Relaxed structures from a DFT study of an adlayer of SiF on Co/Si-terminated CoSi2(110)

They can include metastable forms and reference structures, such as a clean host or a free molecule. Learned potentials proposed many of the starting structures, and made any amorphous part.

A slab (Co30FSi61), relaxed in rev-vdW-DF2 with the first 54 atoms held:
92
Lattice="11.3475 0 0 -3.7825 10.6985 0 0 0 25" pbc="T T F"
Co 0 0 6
Si 6.935 0.446 6
Si 9.456 1.337 6
Co 5.043 1.783 6
Si 0.63 2.229 6
Si 3.152 3.12 6
Co -1.261 3.566 6
Si 5.674 4.012 6
Si 8.195 4.904 6
Co 3.783 5.349 6
Si -0.63 5.795 6
Si 1.891 6.687 6
Co -2.522 7.132 6
Si 4.413 7.578 6
Si 6.935 8.47 6
Co 2.522 8.915 6
Si -1.891 9.361 6
Si 0.63 10.253 6
Si 1.261 0.446 7.891
Co 8.195 0.892 7.891
Si 3.783 1.337 7.891
Si 6.304 2.229 7.891
Co 1.891 2.675 7.891
Si 8.826 3.12 7.891
Si 0 4.012 7.891
Co 6.935 4.458 7.891
Si 2.522 4.904 7.891
Si 5.043 5.795 7.891
Co 0.63 6.241 7.891
Si 7.565 6.687 7.891
Si -1.261 7.578 7.891
Co 5.674 8.024 7.891
Si 1.261 8.47 7.891
Si 3.782 9.361 7.891
Co -0.63 9.807 7.891
Si 6.304 10.253 7.891
Co 0 0 9.783
Si 6.935 0.446 9.783
Si 9.456 1.337 9.783
Co 5.043 1.783 9.783
Si 0.63 2.229 9.783
Si 3.152 3.12 9.783
Co -1.261 3.566 9.783
Si 5.674 4.012 9.783
Si 8.195 4.904 9.783
Co 3.783 5.349 9.783
Si -0.63 5.795 9.783
Si 1.891 6.687 9.783
Co -2.522 7.132 9.783
Si 4.413 7.578 9.783
Si 6.935 8.47 9.783
Co 2.522 8.915 9.783
Si -1.891 9.361 9.783
Si 0.63 10.253 9.783
Co 1.902 2.641 11.613
Si 0.045 4.03 11.614
Si 2.476 4.885 11.614
Co 0.62 6.275 11.613
Co -0.631 9.807 11.636
Si 1.252 0.416 11.667
Co 8.243 0.94 11.71
Si 3.806 1.315 11.665
Si 6.294 2.222 11.692
Si 8.899 3.163 11.735
Si 4.97 5.753 11.735
Si 7.575 6.693 11.692
Si -1.285 7.601 11.665
Co 5.626 7.975 11.71
Si 1.27 8.5 11.666
Si 3.777 9.385 11.691
Si 6.31 10.229 11.691
Co 6.934 4.458 11.798
Si 6.895 0.445 13.492
Si 9.614 1.454 13.498
Si 5.448 3.981 13.482
Si 8.421 4.934 13.482
Si 4.255 7.461 13.498
Si 6.974 8.471 13.492
Co 5.025 1.745 13.567
Si 0.778 2.128 13.596
Si 3.081 2.936 13.604
Co -0.918 3.695 13.625
Co 3.439 5.22 13.625
Si -0.56 5.98 13.604
Si 1.743 6.788 13.596
Co -2.503 7.171 13.567
Co 2.504 8.941 13.558
Si -1.839 9.386 13.558
Si 0.579 10.228 13.558
Co -3.765 10.673 13.559
Si 1.261 4.458 14.654
F 1.261 4.458 16.271

A slab (Co30FSi61), relaxed in rev-vdW-DF2 with the first 54 atoms held:
92
Lattice="11.3475 0 0 -3.7825 10.6985 0 0 0 25" pbc="T T F"
Co 0 0 6
Si 6.935 0.446 6
Si 9.456 1.337 6
Co 5.043 1.783 6
Si 0.63 2.229 6
Si 3.152 3.12 6
Co -1.261 3.566 6
Si 5.674 4.012 6
Si 8.195 4.904 6
Co 3.783 5.349 6
Si -0.63 5.795 6
Si 1.891 6.687 6
Co -2.522 7.132 6
Si 4.413 7.578 6
Si 6.935 8.47 6
Co 2.522 8.915 6
Si -1.891 9.361 6
Si 0.63 10.253 6
Si 1.261 0.446 7.891
Co 8.195 0.892 7.891
Si 3.783 1.337 7.891
Si 6.304 2.229 7.891
Co 1.891 2.675 7.891
Si 8.826 3.12 7.891
Si 0 4.012 7.891
Co 6.935 4.458 7.891
Si 2.522 4.904 7.891
Si 5.043 5.795 7.891
Co 0.63 6.241 7.891
Si 7.565 6.687 7.891
Si -1.261 7.578 7.891
Co 5.674 8.024 7.891
Si 1.261 8.47 7.891
Si 3.782 9.361 7.891
Co -0.63 9.807 7.891
Si 6.304 10.253 7.891
Co 0 0 9.783
Si 6.935 0.446 9.783
Si 9.456 1.337 9.783
Co 5.043 1.783 9.783
Si 0.63 2.229 9.783
Si 3.152 3.12 9.783
Co -1.261 3.566 9.783
Si 5.674 4.012 9.783
Si 8.195 4.904 9.783
Co 3.783 5.349 9.783
Si -0.63 5.795 9.783
Si 1.891 6.687 9.783
Co -2.522 7.132 9.783
Si 4.413 7.578 9.783
Si 6.935 8.47 9.783
Co 2.522 8.915 9.783
Si -1.891 9.361 9.783
Si 0.63 10.253 9.783
Co 8.19 0.897 11.648
Co 1.882 2.667 11.614
Co 6.944 4.466 11.614
Co 0.636 6.236 11.644
Co 5.674 8.009 11.648
Co -0.631 9.821 11.645
Si 1.232 0.442 11.706
Si 3.799 1.349 11.707
Si 6.284 2.234 11.704
Si 8.839 3.131 11.697
Si -0.013 4.003 11.697
Si 2.541 4.899 11.704
Si 5.025 5.782 11.707
Si 7.595 6.69 11.706
Si -1.258 7.585 11.697
Si 1.265 8.475 11.689
Si 3.777 9.355 11.689
Si 6.302 10.246 11.697
Si 6.89 0.471 13.527
Si 9.433 1.329 13.536
Si -0.6 5.806 13.54
Si 1.929 6.659 13.531
Si 4.4 7.535 13.533
Si 6.922 8.45 13.534
Co 2.521 8.915 13.549
Si -1.872 9.382 13.537
Si 0.637 10.293 13.536
Co 5.019 1.856 13.634
Si 0.611 2.215 13.581
Si 2.898 3.028 13.562
Co -1.261 3.567 13.561
Si 5.927 4.104 13.561
Si 8.215 4.918 13.581
Co 3.804 5.276 13.634
Co -2.494 7.152 13.576
Co 7.54 10.679 13.576
Si 4.412 3.567 15.149
F 4.413 3.567 16.754

A slab (Co30F3Si63), relaxed in rev-vdW-DF2 with the first 54 atoms held:
96
Lattice="11.3475 0 0 -3.7825 10.6985 0 0 0 25" pbc="T T F"
Co 0 0 6
Si 6.935 0.446 6
Si 9.456 1.337 6
Co 5.043 1.783 6
Si 0.63 2.229 6
Si 3.152 3.12 6
Co -1.261 3.566 6
Si 5.674 4.012 6
Si 8.195 4.904 6
Co 3.783 5.349 6
Si -0.63 5.795 6
Si 1.891 6.687 6
Co -2.522 7.132 6
Si 4.413 7.578 6
Si 6.935 8.47 6
Co 2.522 8.915 6
Si -1.891 9.361 6
Si 0.63 10.253 6
Si 1.261 0.446 7.891
Co 8.195 0.892 7.891
Si 3.783 1.337 7.891
Si 6.304 2.229 7.891
Co 1.891 2.675 7.891
Si 8.826 3.12 7.891
Si 0 4.012 7.891
Co 6.935 4.458 7.891
Si 2.522 4.904 7.891
Si 5.043 5.795 7.891
Co 0.63 6.241 7.891
Si 7.565 6.687 7.891
Si -1.261 7.578 7.891
Co 5.674 8.024 7.891
Si 1.261 8.47 7.891
Si 3.782 9.361 7.891
Co -0.63 9.807 7.891
Si 6.304 10.253 7.891
Co 0 0 9.783
Si 6.935 0.446 9.783
Si 9.456 1.337 9.783
Co 5.043 1.783 9.783
Si 0.63 2.229 9.783
Si 3.152 3.12 9.783
Co -1.261 3.566 9.783
Si 5.674 4.012 9.783
Si 8.195 4.904 9.783
Co 3.783 5.349 9.783
Si -0.63 5.795 9.783
Si 1.891 6.687 9.783
Co -2.522 7.132 9.783
Si 4.413 7.578 9.783
Si 6.935 8.47 9.783
Co 2.522 8.915 9.783
Si -1.891 9.361 9.783
Si 0.63 10.253 9.783
Co 8.195 0.892 11.634
Co 6.93 4.414 11.618
Si 5.091 5.824 11.605
Si 7.517 6.658 11.605
Co 5.678 8.067 11.618
Si 1.262 0.48 11.697
Si 3.782 1.303 11.697
Si 6.29 2.194 11.673
Co 1.952 2.731 11.718
Si 8.851 3.102 11.666
Si -0.01 4.007 11.677
Si 2.592 4.958 11.715
Si -1.331 7.523 11.714
Si 1.271 8.475 11.677
Si 3.757 9.38 11.666
Co -0.691 9.751 11.718
Si 6.318 10.288 11.673
Co 0.63 6.241 11.8
Si 6.976 0.47 13.538
Si 9.416 1.312 13.537
Si 0.646 2.291 13.544
Si -0.864 5.769 13.48
Si 2.125 6.712 13.48
Si 0.615 10.191 13.544
Co 0.02 0.094 13.598
Co 5.023 1.689 13.599
Si 3.219 3.306 13.605
Co 10.082 3.531 13.571
Si 5.803 3.858 13.625
Si 8.117 4.716 13.595
Co 4.141 5.48 13.61
Co 8.467 7.001 13.61
Si 4.492 7.765 13.595
Si 6.804 8.623 13.626
Co 2.526 8.951 13.571
Si -1.959 9.175 13.605
Si 6.304 6.241 14.65
Si 1.541 0.247 15.233
Si 3.502 1.536 15.233
F 6.304 6.241 16.264
F 3.933 1.87 16.752
F -2.674 10.612 16.752

A slab (Co30F3Si63), relaxed in rev-vdW-DF2 with the first 54 atoms held:
96
Lattice="11.3475 0 0 -3.7825 10.6985 0 0 0 25" pbc="T T F"
Co 0 0 6
Si 6.935 0.446 6
Si 9.456 1.337 6
Co 5.043 1.783 6
Si 0.63 2.229 6
Si 3.152 3.12 6
Co -1.261 3.566 6
Si 5.674 4.012 6
Si 8.195 4.904 6
Co 3.783 5.349 6
Si -0.63 5.795 6
Si 1.891 6.687 6
Co -2.522 7.132 6
Si 4.413 7.578 6
Si 6.935 8.47 6
Co 2.522 8.915 6
Si -1.891 9.361 6
Si 0.63 10.253 6
Si 1.261 0.446 7.891
Co 8.195 0.892 7.891
Si 3.783 1.337 7.891
Si 6.304 2.229 7.891
Co 1.891 2.675 7.891
Si 8.826 3.12 7.891
Si 0 4.012 7.891
Co 6.935 4.458 7.891
Si 2.522 4.904 7.891
Si 5.043 5.795 7.891
Co 0.63 6.241 7.891
Si 7.565 6.687 7.891
Si -1.261 7.578 7.891
Co 5.674 8.024 7.891
Si 1.261 8.47 7.891
Si 3.782 9.361 7.891
Co -0.63 9.807 7.891
Si 6.304 10.253 7.891
Co 0 0 9.783
Si 6.935 0.446 9.783
Si 9.456 1.337 9.783
Co 5.043 1.783 9.783
Si 0.63 2.229 9.783
Si 3.152 3.12 9.783
Co -1.261 3.566 9.783
Si 5.674 4.012 9.783
Si 8.195 4.904 9.783
Co 3.783 5.349 9.783
Si -0.63 5.795 9.783
Si 1.891 6.687 9.783
Co -2.522 7.132 9.783
Si 4.413 7.578 9.783
Si 6.935 8.47 9.783
Co 2.522 8.915 9.783
Si -1.891 9.361 9.783
Si 0.63 10.253 9.783
Si 1.286 0.493 11.633
Si 3.747 1.291 11.623
Co 1.921 2.74 11.646
Si 5.082 5.851 11.599
Si 7.518 6.644 11.608
Si 1.265 8.455 11.631
Co -0.673 9.73 11.641
Si 6.23 2.166 11.721
Si 8.855 3.139 11.682
Si -0.015 4.038 11.654
Co 6.901 4.391 11.653
Si 2.597 4.932 11.669
Si -1.336 7.493 11.722
Co 5.69 8.108 11.66
Si 3.729 9.358 11.691
Si 6.38 10.317 11.713
Co 8.195 0.891 11.821
Co 0.664 6.235 11.77
Si 6.709 0.36 13.474
Si 9.693 1.435 13.46
Si 2.177 6.537 13.536
Si -1.928 9.195 13.542
Si 0.743 2.506 13.641
Si 3.157 3.29 13.594
Co -1.22 3.675 13.572
Si 8.1 4.724 13.634
Co 4.183 5.438 13.609
Co 8.366 7.038 13.634
Si 4.455 7.771 13.622
Co 2.376 8.832 13.624
Si 0.443 10.034 13.596
Co 0.328 0.203 13.674
Co 4.711 1.576 13.668
Si 5.765 3.76 13.665
Si -0.731 5.997 13.667
Si 6.815 8.722 13.66
Si 6.273 6.235 14.647
Si 2.5 0.957 14.678
Si 0.535 7.786 14.814
F 2.516 0.916 16.292
F 6.278 6.239 16.263
F 0.51 7.919 16.422

A slab (Co30F3Si63), relaxed in rev-vdW-DF2 with the first 54 atoms held:
96
Lattice="11.3475 0 0 -3.7825 10.6985 0 0 0 25" pbc="T T F"
Co 0 0 6
Si 6.935 0.446 6
Si 9.456 1.337 6
Co 5.043 1.783 6
Si 0.63 2.229 6
Si 3.152 3.12 6
Co -1.261 3.566 6
Si 5.674 4.012 6
Si 8.195 4.904 6
Co 3.783 5.349 6
Si -0.63 5.795 6
Si 1.891 6.687 6
Co -2.522 7.132 6
Si 4.413 7.578 6
Si 6.935 8.47 6
Co 2.522 8.915 6
Si -1.891 9.361 6
Si 0.63 10.253 6
Si 1.261 0.446 7.891
Co 8.195 0.892 7.891
Si 3.783 1.337 7.891
Si 6.304 2.229 7.891
Co 1.891 2.675 7.891
Si 8.826 3.12 7.891
Si 0 4.012 7.891
Co 6.935 4.458 7.891
Si 2.522 4.904 7.891
Si 5.043 5.795 7.891
Co 0.63 6.241 7.891
Si 7.565 6.687 7.891
Si -1.261 7.578 7.891
Co 5.674 8.024 7.891
Si 1.261 8.47 7.891
Si 3.782 9.361 7.891
Co -0.63 9.807 7.891
Si 6.304 10.253 7.891
Co 0 0 9.783
Si 6.935 0.446 9.783
Si 9.456 1.337 9.783
Co 5.043 1.783 9.783
Si 0.63 2.229 9.783
Si 3.152 3.12 9.783
Co -1.261 3.566 9.783
Si 5.674 4.012 9.783
Si 8.195 4.904 9.783
Co 3.783 5.349 9.783
Si -0.63 5.795 9.783
Si 1.891 6.687 9.783
Co -2.522 7.132 9.783
Si 4.413 7.578 9.783
Si 6.935 8.47 9.783
Co 2.522 8.915 9.783
Si -1.891 9.361 9.783
Si 0.63 10.253 9.783
Co 8.176 0.918 11.623
Si 8.821 3.143 11.647
Co 6.925 4.457 11.633
Co 5.687 7.984 11.6
Si 3.839 9.374 11.604
Si 6.264 10.238 11.623
Si 3.786 1.338 11.699
Si 6.28 2.244 11.663
Co 1.845 2.631 11.72
Si -0.002 4.047 11.668
Si 2.536 4.883 11.682
Si 5.03 5.771 11.669
Co 0.69 6.291 11.734
Si 7.586 6.662 11.655
Si -1.261 7.578 11.666
Si 1.337 8.515 11.719
Si 1.183 0.401 11.763
Co -0.615 9.808 11.803
Si 3.129 3.146 13.547
Co 10.059 3.582 13.514
Si 5.711 4.023 13.521
Si 8.178 4.896 13.525
Si -0.719 5.78 13.47
Si 2.093 6.836 13.469
Co 8.807 7.117 13.534
Si 6.963 0.649 13.625
Si 9.322 1.428 13.584
Co 5.005 1.854 13.586
Si 0.527 2.226 13.616
Co 3.802 5.325 13.573
Si 4.579 7.489 13.595
Si 6.877 8.321 13.568
Co 2.898 9.05 13.609
Si -2.034 9.322 13.583
Si 0.849 10.168 13.604
Co 7.242 10.576 13.669
Si 5.051 9.842 14.677
Si 1.308 0.528 15.178
Si 3.644 0.997 15.173
F 5.035 9.798 16.289
F 0.88 0.442 16.733
F 4.096 1.103 16.719

A slab (Co30F3Si63), relaxed in rev-vdW-DF2 with the first 54 atoms held:
96
Lattice="11.3475 0 0 -3.7825 10.6985 0 0 0 25" pbc="T T F"
Co 0 0 6
Si 6.935 0.446 6
Si 9.456 1.337 6
Co 5.043 1.783 6
Si 0.63 2.229 6
Si 3.152 3.12 6
Co -1.261 3.566 6
Si 5.674 4.012 6
Si 8.195 4.904 6
Co 3.783 5.349 6
Si -0.63 5.795 6
Si 1.891 6.687 6
Co -2.522 7.132 6
Si 4.413 7.578 6
Si 6.935 8.47 6
Co 2.522 8.915 6
Si -1.891 9.361 6
Si 0.63 10.253 6
Si 1.261 0.446 7.891
Co 8.195 0.892 7.891
Si 3.783 1.337 7.891
Si 6.304 2.229 7.891
Co 1.891 2.675 7.891
Si 8.826 3.12 7.891
Si 0 4.012 7.891
Co 6.935 4.458 7.891
Si 2.522 4.904 7.891
Si 5.043 5.795 7.891
Co 0.63 6.241 7.891
Si 7.565 6.687 7.891
Si -1.261 7.578 7.891
Co 5.674 8.024 7.891
Si 1.261 8.47 7.891
Si 3.782 9.361 7.891
Co -0.63 9.807 7.891
Si 6.304 10.253 7.891
Co 0 0 9.783
Si 6.935 0.446 9.783
Si 9.456 1.337 9.783
Co 5.043 1.783 9.783
Si 0.63 2.229 9.783
Si 3.152 3.12 9.783
Co -1.261 3.566 9.783
Si 5.674 4.012 9.783
Si 8.195 4.904 9.783
Co 3.783 5.349 9.783
Si -0.63 5.795 9.783
Si 1.891 6.687 9.783
Co -2.522 7.132 9.783
Si 4.413 7.578 9.783
Si 6.935 8.47 9.783
Co 2.522 8.915 9.783
Si -1.891 9.361 9.783
Si 0.63 10.253 9.783
Co 8.245 0.918 11.643
Si 6.35 2.224 11.612
Co 1.906 2.633 11.642
Si 0.053 4.034 11.578
Si 2.469 4.882 11.578
Co 0.616 6.283 11.642
Si 7.519 6.691 11.612
Co 5.624 7.997 11.643
Si 1.227 0.409 11.694
Si 3.835 1.362 11.686
Si 8.918 3.138 11.7
Si 4.951 5.777 11.7
Si -1.313 7.553 11.686
Si 1.295 8.507 11.694
Si 3.776 9.389 11.679
Si 6.311 10.225 11.68
Co 6.934 4.457 11.809
Co -0.63 9.807 11.806
Si 9.571 1.4 13.512
Si 4.298 7.515 13.512
Si -2.062 9.134 13.473
Si 0.801 10.48 13.473
Si 7.111 0.545 13.617
Co 5.248 2.022 13.589
Si 3.154 2.999 13.617
Co -0.748 3.598 13.594
Co 3.268 5.317 13.594
Si -0.632 5.916 13.616
Co 8.622 6.894 13.59
Si 6.758 8.371 13.617
Co 2.544 9.046 13.6
Co 7.543 10.568 13.6
Si 0.879 1.991 13.683
Si 5.427 4.391 13.711
Si 8.441 4.525 13.711
Si 1.643 6.925 13.683
Si 1.26 4.457 14.627
Si 7.086 2.79 14.792
Si 6.783 6.126 14.791
F 1.26 4.458 16.243
F 7.151 2.673 16.4
F 6.718 6.243 16.399

A slab (Co30F6Si66), relaxed in rev-vdW-DF2 with the first 54 atoms held:
102
Lattice="11.3475 0 0 -3.7825 10.6985 0 0 0 25" pbc="T T F"
Co 0 0 6
Si 6.935 0.446 6
Si 9.456 1.337 6
Co 5.043 1.783 6
Si 0.63 2.229 6
Si 3.152 3.12 6
Co -1.261 3.566 6
Si 5.674 4.012 6
Si 8.195 4.904 6
Co 3.783 5.349 6
Si -0.63 5.795 6
Si 1.891 6.687 6
Co -2.522 7.132 6
Si 4.413 7.578 6
Si 6.935 8.47 6
Co 2.522 8.915 6
Si -1.891 9.361 6
Si 0.63 10.253 6
Si 1.261 0.446 7.891
Co 8.195 0.892 7.891
Si 3.783 1.337 7.891
Si 6.304 2.229 7.891
Co 1.891 2.675 7.891
Si 8.826 3.12 7.891
Si 0 4.012 7.891
Co 6.935 4.458 7.891
Si 2.522 4.904 7.891
Si 5.043 5.795 7.891
Co 0.63 6.241 7.891
Si 7.565 6.687 7.891
Si -1.261 7.578 7.891
Co 5.674 8.024 7.891
Si 1.261 8.47 7.891
Si 3.782 9.361 7.891
Co -0.63 9.807 7.891
Si 6.304 10.253 7.891
Co 0 0 9.783
Si 6.935 0.446 9.783
Si 9.456 1.337 9.783
Co 5.043 1.783 9.783
Si 0.63 2.229 9.783
Si 3.152 3.12 9.783
Co -1.261 3.566 9.783
Si 5.674 4.012 9.783
Si 8.195 4.904 9.783
Co 3.783 5.349 9.783
Si -0.63 5.795 9.783
Si 1.891 6.687 9.783
Co -2.522 7.132 9.783
Si 4.413 7.578 9.783
Si 6.935 8.47 9.783
Co 2.522 8.915 9.783
Si -1.891 9.361 9.783
Si 0.63 10.253 9.783
Si 6.281 2.24 11.644
Co 1.891 2.675 11.629
Si 8.849 3.109 11.645
Si 1.25 0.463 11.655
Co 8.168 0.892 11.67
Si 3.78 1.342 11.653
Si 0.003 4.008 11.653
Co 6.961 4.457 11.67
Si 2.533 4.886 11.655
Si 5.059 5.786 11.655
Co 0.63 6.25 11.669
Si 7.599 6.681 11.712
Si -1.283 7.574 11.718
Co 5.674 8.024 11.748
Si 1.283 8.474 11.718
Si 3.748 9.367 11.712
Co -0.63 9.798 11.669
Si 6.288 10.261 11.655
Si 6.901 0.548 13.55
Si 9.439 1.386 13.524
Co 5.006 1.797 13.526
Si 0.656 2.216 13.521
Si 3.127 3.133 13.521
Co -1.223 3.552 13.526
Si 5.691 3.963 13.524
Si 8.229 4.801 13.55
Co 3.836 5.355 13.555
Si -0.612 5.767 13.551
Si 1.894 6.54 13.563
Si 4.381 7.603 13.594
Si 6.967 8.445 13.593
Si -1.894 9.508 13.564
Si 0.613 10.281 13.551
Co 7.512 10.693 13.555
Co -2.503 7.134 13.75
Co 2.503 8.913 13.75
Si 5.162 5.883 15.25
Si 6.185 10.165 15.249
Si 7.461 6.328 15.294
Si -1.172 8.031 15.31
Si 1.172 8.016 15.311
Si 3.886 9.718 15.294
F 4.63 5.716 16.762
F 7.951 6.094 16.814
F 1.702 7.685 16.798
F -1.703 8.362 16.797
F 3.397 9.952 16.814
F 6.716 10.332 16.761

A slab (Co30F6Si66), relaxed in rev-vdW-DF2 with the first 54 atoms held:
102
Lattice="11.3475 0 0 -3.7825 10.6985 0 0 0 25" pbc="T T F"
Co 0 0 6
Si 6.935 0.446 6
Si 9.456 1.337 6
Co 5.043 1.783 6
Si 0.63 2.229 6
Si 3.152 3.12 6
Co -1.261 3.566 6
Si 5.674 4.012 6
Si 8.195 4.904 6
Co 3.783 5.349 6
Si -0.63 5.795 6
Si 1.891 6.687 6
Co -2.522 7.132 6
Si 4.413 7.578 6
Si 6.935 8.47 6
Co 2.522 8.915 6
Si -1.891 9.361 6
Si 0.63 10.253 6
Si 1.261 0.446 7.891
Co 8.195 0.892 7.891
Si 3.783 1.337 7.891
Si 6.304 2.229 7.891
Co 1.891 2.675 7.891
Si 8.826 3.12 7.891
Si 0 4.012 7.891
Co 6.935 4.458 7.891
Si 2.522 4.904 7.891
Si 5.043 5.795 7.891
Co 0.63 6.241 7.891
Si 7.565 6.687 7.891
Si -1.261 7.578 7.891
Co 5.674 8.024 7.891
Si 1.261 8.47 7.891
Si 3.782 9.361 7.891
Co -0.63 9.807 7.891
Si 6.304 10.253 7.891
Co 0 0 9.783
Si 6.935 0.446 9.783
Si 9.456 1.337 9.783
Co 5.043 1.783 9.783
Si 0.63 2.229 9.783
Si 3.152 3.12 9.783
Co -1.261 3.566 9.783
Si 5.674 4.012 9.783
Si 8.195 4.904 9.783
Co 3.783 5.349 9.783
Si -0.63 5.795 9.783
Si 1.891 6.687 9.783
Co -2.522 7.132 9.783
Si 4.413 7.578 9.783
Si 6.935 8.47 9.783
Co 2.522 8.915 9.783
Si -1.891 9.361 9.783
Si 0.63 10.253 9.783
Si 1.226 0.442 11.628
Si 3.803 1.341 11.621
Co 1.904 2.632 11.61
Si 0.044 3.998 11.604
Si 2.505 4.859 11.61
Co 0.639 6.236 11.601
Si -1.232 7.615 11.605
Si 1.222 8.489 11.62
Co -0.654 9.851 11.618
Co 8.186 0.904 11.742
Si 6.306 2.26 11.657
Si 8.89 3.141 11.715
Si 4.983 5.744 11.737
Si 3.716 9.356 11.749
Si 6.285 10.237 11.671
Co 6.987 4.493 11.812
Si 7.649 6.721 11.75
Co 5.632 7.98 11.87
Co 5.028 1.776 13.517
Si -0.523 5.847 13.528
Si 1.781 6.661 13.528
Co 11.321 0.005 13.551
Si 6.847 0.421 13.588
Si 9.524 1.469 13.562
Si 0.766 2.123 13.561
Si 3.103 2.966 13.55
Co -0.937 3.644 13.614
Si 5.545 3.975 13.561
Si 8.433 4.937 13.603
Co -2.205 7.316 13.648
Si 7.089 8.46 13.624
Si -1.864 9.56 13.583
Si 0.504 10.337 13.554
Co 3.475 5.214 13.665
Si 4.205 7.49 13.652
Co 2.23 8.841 13.674
Si 1.314 4.373 14.71
Si -0.049 8.122 14.721
Si 5.177 5.814 15.168
Si 7.48 6.557 15.156
Si 3.857 9.388 15.206
Si 6.087 10.216 15.183
F 1.273 4.405 16.317
F -0.013 8.072 16.327
F 4.798 5.62 16.723
F 7.893 6.682 16.711
F 6.489 10.449 16.726
F 3.43 9.292 16.757

A slab (Co30F6Si66), relaxed in rev-vdW-DF2 with the first 54 atoms held:
102
Lattice="11.3475 0 0 -3.7825 10.6985 0 0 0 25" pbc="T T F"
Co 0 0 6
Si 6.935 0.446 6
Si 9.456 1.337 6
Co 5.043 1.783 6
Si 0.63 2.229 6
Si 3.152 3.12 6
Co -1.261 3.566 6
Si 5.674 4.012 6
Si 8.195 4.904 6
Co 3.783 5.349 6
Si -0.63 5.795 6
Si 1.891 6.687 6
Co -2.522 7.132 6
Si 4.413 7.578 6
Si 6.935 8.47 6
Co 2.522 8.915 6
Si -1.891 9.361 6
Si 0.63 10.253 6
Si 1.261 0.446 7.891
Co 8.195 0.892 7.891
Si 3.783 1.337 7.891
Si 6.304 2.229 7.891
Co 1.891 2.675 7.891
Si 8.826 3.12 7.891
Si 0 4.012 7.891
Co 6.935 4.458 7.891
Si 2.522 4.904 7.891
Si 5.043 5.795 7.891
Co 0.63 6.241 7.891
Si 7.565 6.687 7.891
Si -1.261 7.578 7.891
Co 5.674 8.024 7.891
Si 1.261 8.47 7.891
Si 3.782 9.361 7.891
Co -0.63 9.807 7.891
Si 6.304 10.253 7.891
Co 0 0 9.783
Si 6.935 0.446 9.783
Si 9.456 1.337 9.783
Co 5.043 1.783 9.783
Si 0.63 2.229 9.783
Si 3.152 3.12 9.783
Co -1.261 3.566 9.783
Si 5.674 4.012 9.783
Si 8.195 4.904 9.783
Co 3.783 5.349 9.783
Si -0.63 5.795 9.783
Si 1.891 6.687 9.783
Co -2.522 7.132 9.783
Si 4.413 7.578 9.783
Si 6.935 8.47 9.783
Co 2.522 8.915 9.783
Si -1.891 9.361 9.783
Si 0.63 10.253 9.783
Si 1.3 0.433 11.611
Si 3.752 1.291 11.598
Co 1.891 2.675 11.594
Si 0.031 4.058 11.598
Si 2.483 4.917 11.611
Co 0.621 6.287 11.622
Si -1.294 7.565 11.627
Si 1.294 8.482 11.627
Co -0.621 9.761 11.623
Si 6.234 2.181 11.71
Si 8.896 3.168 11.71
Si 7.552 6.634 11.669
Si 3.796 9.413 11.669
Co 8.242 0.957 11.811
Co 6.889 4.392 11.81
Si 4.974 5.759 11.755
Co 5.674 8.024 11.828
Si 6.373 10.289 11.755
Si 0.747 2.257 13.528
Si 3.035 3.092 13.528
Co 8.799 7.124 13.543
Co 2.549 8.922 13.542
Si 6.765 0.503 13.561
Si 9.652 1.493 13.604
Co 4.723 1.622 13.611
Co -0.941 3.728 13.611
Si 5.478 3.856 13.604
Si 8.365 4.847 13.56
Si -0.593 5.986 13.575
Si 1.748 6.823 13.588
Si -1.747 9.224 13.589
Si 0.593 10.061 13.575
Co 0.346 0.056 13.663
Co 3.437 5.293 13.663
Si 4.327 7.482 13.654
Si 7.02 8.566 13.653
Si 2.531 0.782 14.71
Si 1.251 4.566 14.71
Si 5.149 5.696 15.191
Si 7.383 6.548 15.183
Si 3.963 9.503 15.183
Si 6.199 10.352 15.191
F 2.538 0.855 16.316
F 1.244 4.494 16.317
F 4.742 5.521 16.742
F 7.826 6.658 16.729
F 3.519 9.394 16.729
F 6.606 10.526 16.742
